Relaxed surfaces of NZr2 (I41/amd)

Miller indices refer to the conventional cell with roughly a = 4.5 Å, c = 9.6 Å. A slab's termination, or an adsorbate's site, needn't be the most stable one. Unless it was free, the lattice is the bulk crystal's, which may come from another functional.

A (100) slab (10 N and 20 Zr atoms), relaxed in r2SCAN:
30
Lattice="4.522 0 0 0 9.6343 0 0 0 24.0439" pbc="T T F"
N 0 0.02 7.393
N 2.261 2.389 7.393
Zr 2.261 0.197 7.591
Zr 0 2.212 7.591
Zr 2.261 4.629 7.586
Zr 0 7.414 7.586
Zr 0 4.974 9.723
Zr 2.261 7.069 9.723
Zr 2.261 2.531 9.777
N 2.261 4.799 9.772
N 0 7.244 9.772
Zr 0 9.512 9.777
Zr 2.261 0.175 12.022
Zr 0 2.234 12.022
N 2.261 2.422 12.022
Zr 2.261 4.639 12.022
Zr 0 7.403 12.022
N 0 9.621 12.022
Zr 2.261 2.531 14.267
N 2.261 4.799 14.272
Zr 0 4.974 14.321
Zr 2.261 7.069 14.321
N 0 7.244 14.272
Zr 0 9.512 14.267
Zr 2.261 0.197 16.453
Zr 0 2.212 16.453
Zr 2.261 4.629 16.458
Zr 0 7.414 16.458
N 0 0.02 16.651
N 2.261 2.389 16.651

A (101) slab (8 N and 16 Zr atoms), relaxed in r2SCAN:
24
Lattice="4.522 0 0 -2.261 5.3214 0 0 0 30.2072" pbc="T T F"
Zr 2.261 1.516 7.627
N 2.261 3.428 8.425
Zr 0 3.482 8.639
Zr 0 0.101 9.379
N 2.261 0.274 9.424
Zr 2.261 2.284 10.483
Zr 0 4.773 11.572
N 2.261 1.472 12.567
Zr 0 1.634 12.62
Zr 2.261 3.511 13.503
N 0 3.667 13.57
Zr 2.261 0.371 14.519
Zr 0 2.846 15.688
N 0 4.871 16.637
Zr 2.261 5.027 16.704
Zr 2.261 1.583 17.587
N 0 1.745 17.641
Zr 0 3.764 18.635
Zr 0 0.933 19.724
N 0 2.942 20.783
Zr 2.261 3.115 20.828
Zr 0 5.056 21.568
N 2.261 5.11 21.783
Zr 0 1.7 22.581

A (001) slab (6 N and 12 Zr atoms), relaxed in r2SCAN:
18
Lattice="4.522 0 0 0 4.522 0 0 0 27.3803" pbc="T T F"
N 0 2.261 7.575
Zr 0 0 7.731
Zr 2.261 2.261 7.909
Zr 0 2.261 9.965
N 2.261 2.261 10.111
Zr 2.261 0 10.201
Zr 2.261 2.261 12.324
N 2.261 0 12.485
Zr 0 0 12.646
Zr 2.261 0 14.734
N 0 0 14.895
Zr 0 2.261 15.057
Zr 0 0 17.179
N 0 2.261 17.269
Zr 2.261 2.261 17.415
Zr 0 2.261 19.471
Zr 2.261 0 19.65
N 2.261 2.261 19.806

A (211) slab (12 N and 24 Zr atoms), relaxed in r2SCAN:
36
Lattice="5.7818 0 0 0.4768 8.608 0 0 0 26.3108" pbc="T T F"
Zr 5.1 1.944 7.762
N 1.117 2.978 8.086
Zr 4.498 7.514 8.108
N 0.077 0.063 8.434
Zr 2.799 4.232 8.377
Zr 1.976 1.149 8.928
Zr 1.557 6.9 9.4
Zr 0.294 3.834 9.947
N 3.451 8 9.94
N 2.226 4.933 10.383
Zr 4.835 0.53 10.487
Zr 4.101 6.075 10.882
Zr 3.252 3.183 11.424
N 5.125 4.357 11.924
Zr 2.168 0.106 11.954
Zr 1.217 5.512 12.349
N 4.008 1.293 12.437
Zr 5.879 2.438 12.845
Zr 5.515 8.148 13.466
N 1.128 0.685 13.874
Zr 4.396 5.073 13.962
Zr 2.968 1.871 14.357
N 0.488 6.229 14.387
Zr 2.36 7.402 14.886
Zr 1.512 4.511 15.428
Zr 0.301 1.448 15.824
N 3.387 5.652 15.928
N 2.161 2.586 16.37
Zr 5.319 6.752 16.364
Zr 4.056 3.685 16.911
Zr 3.16 0.828 17.383
N 5.059 1.914 17.877
Zr 2.814 6.353 17.934
Zr 1.115 3.072 18.203
N 4.496 7.608 18.225
Zr 0.036 0.034 18.549

A (301) slab (14 N and 28 Zr atoms), relaxed in r2SCAN:
42
Lattice="4.522 0 0 -2.261 14.6273 0 0 0 25" pbc="T T F"
Zr 0 7.576 7.556
N 0 9.668 7.774
Zr 2.261 9.77 8.036
N 2.261 11.977 8.155
Zr 0 11.77 8.307
Zr 2.261 14.125 8.672
Zr 2.261 2.161 9.07
N 2.261 4.371 9.258
Zr 0 4.511 9.403
Zr 2.261 6.595 9.62
N 0 6.773 9.589
Zr 0 9.05 10.087
Zr 2.261 11.709 10.526
Zr 0 14.091 10.85
N 2.261 13.92 10.876
Zr 0 1.529 11.142
N 2.261 1.693 11.21
Zr 2.261 3.902 11.569
Zr 0 6.593 11.907
N 0 8.805 12.306
Zr 2.261 8.986 12.311
Zr 0 11.032 12.689
N 2.261 11.214 12.694
Zr 2.261 13.426 13.092
Zr 2.261 1.49 13.431
N 2.261 3.699 13.79
Zr 0 3.863 13.858
N 0 6.099 14.124
Zr 2.261 5.927 14.15
Zr 0 8.31 14.474
Zr 2.261 10.968 14.913
N 2.261 13.246 15.411
Zr 0 13.424 15.38
Zr 0 0.881 15.597
N 2.261 1.02 15.742
Zr 2.261 3.23 15.93
Zr 0 5.893 16.328
Zr 2.261 8.249 16.693
N 0 8.042 16.845
Zr 0 10.249 16.964
N 2.261 10.351 17.226
Zr 2.261 12.442 17.444

A (305) slab (18 N and 36 Zr atoms), relaxed in r2SCAN:
54
Lattice="4.522 0 0 -2.261 18.3479 0 0 0 26.3675" pbc="T T F"
Zr 0.001 6.063 7.619
Zr 0.001 2.806 7.756
N 2.27 2.531 7.915
N 0.001 7.726 8.9
Zr 2.261 11.138 8.893
N 0.001 4.382 9.132
Zr 2.262 4.398 9.052
Zr 2.262 7.709 9.112
Zr 2.259 1.076 9.408
Zr -0.001 16.205 9.932
N 2.261 12.814 10.064
Zr 0 9.406 10.32
Zr 0 12.812 10.281
N 2.261 9.552 10.381
Zr 0.001 6.097 10.609
Zr 0 3.048 11.02
N 0 17.934 11.164
Zr 2.26 18.091 11.286
Zr 2.261 14.531 11.432
N 0 14.715 11.506
Zr 2.261 11.284 11.87
Zr 2.261 8.261 12.276
N 0 4.8 12.452
Zr 2.261 4.944 12.536
Zr 2.26 1.362 12.558
N -0.001 1.525 12.678
Zr 0 16.445 12.942
Zr 0 13.404 13.425
N 2.262 9.977 13.69
Zr 0 6.558 13.831
Zr 0.001 10.14 13.809
N 2.261 6.701 13.916
Zr 0 3.24 14.091
Zr 0 0.217 14.497
N 0 15.134 14.861
Zr 2.261 15.319 14.936
Zr 2.262 11.758 15.081
N 0 11.915 15.203
Zr 2.261 8.453 15.348
Zr 2.26 5.404 15.758
N 0 1.95 15.986
Zr 2.261 2.095 16.047
Zr 0 17.037 16.086
N 2.261 17.035 16.303
Zr 0.001 13.644 16.436
Zr 0.002 10.425 16.959
N 2.26 7.119 17.235
Zr -0.001 3.792 17.256
Zr -0.001 7.103 17.315
Zr 0 0.363 17.474
N 2.26 3.775 17.467
N -0.009 8.97 18.452
Zr 2.26 8.696 18.611
Zr 2.26 5.439 18.748

A (213) slab (14 N and 28 Zr atoms), relaxed in r2SCAN:
42
Lattice="5.7818 0 0 1.7683 9.9556 0 0 0 26.551" pbc="T T F"
Zr 3.963 6.475 7.775
N 2.96 1.354 7.855
Zr 6.689 8.041 8.22
Zr 3.743 9.539 8.207
Zr 4.834 1.313 8.599
N 5.798 6.144 8.828
Zr 2.202 2.728 9.233
N 2.892 7.661 9.219
Zr 5.065 4.258 9.764
Zr 1.86 5.838 10.057
N 4.031 2.339 10.425
Zr 4.751 7.378 10.484
N 1.149 3.894 10.909
Zr 2.173 8.887 10.977
Zr 3.306 0.416 11.403
Zr 5.901 2.027 11.646
Zr 2.985 3.534 12.134
N 4.017 8.549 12.228
N 5.154 0.123 12.617
Zr 6.137 5.018 12.752
Zr 3.243 6.617 13.166
Zr 5.906 8.19 13.385
Zr 3.013 9.788 13.799
N 2.227 4.728 13.934
N 5.132 6.257 14.323
Zr 4.396 1.317 14.417
Zr 1.48 2.824 14.905
Zr 4.075 4.434 15.148
N 0.45 0.957 15.642
Zr 1.194 5.92 15.574
N 3.35 2.511 16.126
Zr 4.399 7.429 16.067
Zr 7.29 8.969 16.494
Zr 2.316 0.593 16.787
Zr 5.179 2.123 17.318
N 6.257 7.146 17.332
N 3.352 8.662 17.723
Zr 2.547 3.538 17.952
Zr 5.407 5.268 18.344
Zr 2.461 6.765 18.331
N 4.421 3.497 18.696
Zr 5.187 8.332 18.776

A (312) slab (16 N and 32 Zr atoms), relaxed in r2SCAN:
48
Lattice="5.7818 0 0 -1.2915 12.4278 0 0 0 25.8707" pbc="T T F"
Zr 0.6 3.621 7.644
Zr 1.599 6.619 7.716
N 2.366 4.636 8.131
N 3.396 7.569 8.233
Zr -0.719 8.743 8.729
Zr 4.216 5.604 8.777
Zr 3.24 2.695 9.016
Zr 0.899 12.038 8.971
N 4.031 0.653 9.488
N 5.216 3.725 9.488
Zr 0.124 1.702 10.147
Zr 1.282 4.845 10.227
Zr 2.532 8.103 10.207
Zr 3.76 11.22 10.171
N 4.455 9.13 10.816
N -0.144 12.242 10.866
Zr 0.551 10.19 11.46
Zr 3.018 0.842 11.584
Zr 4.419 4.12 11.605
Zr -0.297 7.248 11.596
N 1.578 8.329 12.221
N 0.466 5.213 12.287
Zr 2.328 6.286 12.892
Zr 3.447 9.405 12.865
Zr 0.398 0.187 13.006
Zr 1.517 3.307 12.979
N 2.266 1.264 13.65
N 3.379 4.379 13.584
Zr 4.142 2.345 14.275
Zr 5.208 5.472 14.266
Zr 0.826 8.75 14.286
Zr 2.002 11.83 14.41
N 2.697 9.778 15.005
N 5.171 0.462 15.054
Zr 2.562 4.747 15.644
Zr 1.312 1.489 15.664
Zr 3.72 7.89 15.724
Zr 4.575 10.8 15.7
N 4.41 5.867 16.383
N -0.187 8.94 16.382
Zr 0.604 6.897 16.855
Zr 1.654 9.982 16.9
Zr 4.563 0.849 17.141
Zr -0.371 3.988 17.093
N 0.448 2.023 17.638
N 1.479 4.956 17.74
Zr 2.245 2.973 18.154
Zr 3.245 5.972 18.227

A (102) slab (14 N and 28 Zr atoms), relaxed in r2SCAN:
42
Lattice="4.522 0 0 0 13.2141 0 0 0 26.5393" pbc="T T F"
Zr 2.261 0.35 7.621
N 0 0.07 7.745
Zr 2.261 3.598 7.744
Zr 0 1.828 9.049
N 2.261 1.809 9.121
Zr 0 11.73 9.139
N 2.261 5.139 9.151
Zr 0 5.113 9.355
Zr 0 8.495 9.351
Zr 2.261 3.396 10.737
Zr 2.261 6.696 10.686
N 0 10.116 10.738
N 0 6.871 10.782
Zr 2.261 0.331 10.902
Zr 2.261 10.241 10.894
Zr 0 11.737 12.308
Zr 0 8.483 12.351
N 2.261 11.878 12.444
N 2.261 1.956 12.47
Zr 0 2.087 12.561
Zr 0 5.417 12.557
Zr 2.261 0.268 13.982
Zr 2.261 3.598 13.979
N 0 3.729 14.069
N 0 7.022 14.095
Zr 2.261 7.162 14.231
Zr 2.261 10.417 14.189
Zr 0 5.355 15.637
Zr 0 8.659 15.645
Zr 0 2.289 15.803
N 2.261 8.783 15.801
N 2.261 12.028 15.757
Zr 0 12.204 15.853
Zr 2.261 0.573 17.184
Zr 2.261 10.405 17.188
N 0 0.547 17.388
N 0 3.876 17.419
Zr 2.261 7.17 17.401
Zr 2.261 3.857 17.491
Zr 0 2.087 18.795
N 2.261 5.616 18.794
Zr 0 5.336 18.918

A (314) slab (18 N and 36 Zr atoms), relaxed in r2SCAN with the first 23 atoms held:
54
Lattice="5.7818 0 0 -2.2451 13.8554 0 0 0 26.595" pbc="T T F"
Zr 1.866 5.427 11.103
N 4.013 1.927 11.189
Zr -1.866 12.283 11.275
Zr -1.025 6.903 11.717
N 1.123 3.403 11.804
Zr 1.025 13.759 11.89
Zr 0.098 1.451 12.332
N 0 11.807 12.418
Zr 2.147 8.307 12.505
Zr 2.989 2.927 12.947
N 2.891 13.282 13.033
Zr -0.744 9.783 13.119
N 4.013 7.83 13.648
Zr 1.866 11.33 13.562
Zr 0.379 4.331 13.734
Zr -1.025 12.806 14.177
Zr 3.27 5.807 14.349
N 1.123 9.306 14.263
Zr 0.098 7.354 14.791
N 2.245 3.854 14.878
Zr 4.392 0.355 14.964
Zr 2.989 8.83 15.406
N -0.646 5.33 15.492
Zr -0.016 10.181 7.764
N 3.564 13.614 7.873
Zr 2.837 11.708 8.142
N 2.94 1.245 8.508
Zr -0.304 13.305 8.478
N 1.786 9.777 8.723
Zr 4.063 6.277 8.939
Zr 4.841 1.02 9.174
N -1.112 11.297 9.308
Zr 0.925 7.899 9.589
N 0.036 5.845 9.932
Zr 3.646 9.334 9.888
Zr 2.203 2.446 9.992
N 2.888 7.33 10.515
Zr 0.776 10.935 10.501
Zr 5.058 3.882 10.697
Zr 1.507 1.831 15.602
Zr 4.102 3.394 16.029
Zr 0.37 10.243 16.12
N -1.773 13.767 16.165
Zr 1.198 4.873 16.612
N 3.352 1.398 16.746
Zr 3.274 11.747 16.83
Zr 0.17 13.216 17.172
N 2.248 9.777 17.3
Zr 4.282 6.236 17.38
Zr 5.125 0.973 17.743
Zr 1.4 7.807 18.003
N -0.641 11.27 17.961
Zr 4.221 9.271 18.293
Zr 1.182 10.694 18.925

A (105) slab (12 N and 24 Zr atoms), relaxed in r2SCAN:
36
Lattice="4.522 0 0 -2.261 12.2884 0 0 0 24.8822" pbc="T T F"
Zr 0 2.785 7.631
N 0 7.837 7.987
Zr 2.261 8.124 8.013
N 0 0.751 8.18
Zr 2.261 0.774 8.34
Zr 0 5.871 8.677
Zr 2.261 11.135 9.306
N 0 3.815 9.538
Zr 2.261 3.788 9.71
Zr 0 8.937 9.887
N 2.261 8.917 9.953
Zr 0 1.678 10.401
Zr 2.261 6.843 11.031
N 2.261 11.913 11.373
Zr 0 11.995 11.456
Zr 0 4.635 11.63
N 2.261 4.722 11.784
Zr 2.261 9.765 12.053
Zr 2.261 2.701 12.829
N 2.261 7.744 13.098
Zr 0 7.831 13.252
Zr 0 0.471 13.426
N 2.261 0.553 13.509
Zr 2.261 5.623 13.851
Zr 0 10.788 14.482
N 2.261 3.549 14.929
Zr 0 3.529 14.995
Zr 2.261 8.678 15.172
N 0 8.651 15.345
Zr 2.261 1.331 15.576
Zr 0 6.595 16.206
Zr 2.261 11.692 16.542
N 0 11.715 16.702
Zr 2.261 4.341 16.869
N 0 4.629 16.896
Zr 0 9.681 17.251

A (323) slab (18 N and 36 Zr atoms), relaxed in r2SCAN:
54
Lattice="8.6212 0 0 -4.1973 9.7801 0 0 0 25.2221" pbc="T T F"
Zr 6.547 4.657 7.702
N -4.071 9.559 7.883
Zr 3.492 5.742 8.039
Zr 0.265 7.022 8.148
Zr -2.909 7.944 8.286
N -0.873 3.162 8.463
Zr 2.743 8.823 8.639
N 4.778 4.044 8.657
Zr 3.829 0.091 9.041
Zr 0.455 1.501 8.956
Zr 5.99 2.387 9.548
N 4.036 7.174 9.581
Zr 3.089 3.198 9.837
N 0.87 8.236 9.861
Zr -0.024 4.345 10.133
Zr 5.247 5.474 10.483
N 4.288 1.519 10.714
Zr 2.129 6.57 10.684
N 1.162 2.613 10.897
Zr -0.82 7.354 11.09
Zr 4.67 8.355 11.372
Zr 1.362 9.67 11.518
Zr 2.381 0.922 11.701
N 0.444 5.681 11.901
Zr -0.523 1.727 12.178
N -2.676 6.715 12.224
Zr 4.952 2.743 12.554
Zr 1.731 4.024 12.668
N 0.737 0.052 12.998
Zr -1.415 5.041 13.044
N 6.239 1.087 13.321
Zr 4.302 5.846 13.521
Zr 1.123 6.878 13.704
Zr -2.185 8.193 13.85
Zr 3.305 9.194 14.132
N 5.521 4.155 14.325
Zr 4.553 0.198 14.538
N 2.395 5.249 14.508
Zr 1.435 1.293 14.739
Zr 6.706 2.423 15.089
Zr 3.593 3.57 15.386
N 1.616 8.311 15.361
N -1.55 9.374 15.641
Zr 0.692 4.38 15.674
Zr 2.854 6.676 16.181
Zr 6.227 5.266 16.266
N 1.904 2.724 16.565
Zr -0.257 7.725 16.583
N -1.066 3.605 16.759
Zr -3.227 8.603 16.936
Zr 2.22 9.525 17.074
Zr 3.191 1.026 17.183
N -2.065 6.989 17.339
Zr 0.135 2.11 17.52
